Relaxed structures from a DFT study of anatase TiO2 with 1 Hf for Ti in 8 formula units; (001) film at 0% biaxial strain

They can include metastable forms, forms that only their symmetry keeps from distorting, and reference structures, such as a clean host or a free molecule. Many lattices were held, and may come from another functional. Learned potentials proposed many of the starting structures, and made any amorphous part.

A crystal, started in the anatase structure (HfTi7O16), relaxed in PBEsol while clamped as a (001) film:
{"group": "P-42m", "cell": {"a": 5.367, "c": 9.704}, "sites": [["Hf", "1c", 0, 0, 0.5], ["O", "2g", 0, 0, 0.2833], ["O", "2h", 0.5, 0.5, 0.287], ["O", "4m", 0, 0.5, 0.2033], ["O", "4n", 0.2509, 0.2509, 0.9598], ["O", "4n", 0.2587, 0.2587, 0.5517], ["Ti", "1b", 0.5, 0.5, 0.5], ["Ti", "2e", 0, 0.5, 0], ["Ti", "4n", 0.2526, 0.2526, 0.7569]]}

A crystal, started in the anatase structure (HfTi7O16), relaxed in r2SCAN+rVV10 while clamped as a (001) film:
{"group": "P-42m", "cell": {"a": 5.373, "c": 9.676}, "sites": [["Hf", "1c", 0, 0, 0.5], ["O", "2g", 0, 0, 0.2829], ["O", "2h", 0.5, 0.5, 0.2865], ["O", "4m", 0, 0.5, 0.2039], ["O", "4n", 0.2509, 0.2509, 0.9602], ["O", "4n", 0.2585, 0.2585, 0.5509], ["Ti", "1b", 0.5, 0.5, 0.5], ["Ti", "2e", 0, 0.5, 0], ["Ti", "4n", 0.2526, 0.2526, 0.7567]]}

A crystal, started in the anatase structure (HfTi7O16), relaxed in LDA while clamped as a (001) film:
{"group": "P-42m", "cell": {"a": 5.327, "c": 9.617}, "sites": [["Hf", "1c", 0, 0, 0.5], ["O", "2g", 0, 0, 0.2826], ["O", "2h", 0.5, 0.5, 0.2868], ["O", "4m", 0, 0.5, 0.2037], ["O", "4n", 0.2509, 0.2509, 0.9604], ["O", "4n", 0.2588, 0.2588, 0.5517], ["Ti", "1b", 0.5, 0.5, 0.5], ["Ti", "2e", 0, 0.5, 0], ["Ti", "4n", 0.2526, 0.2526, 0.7571]]}
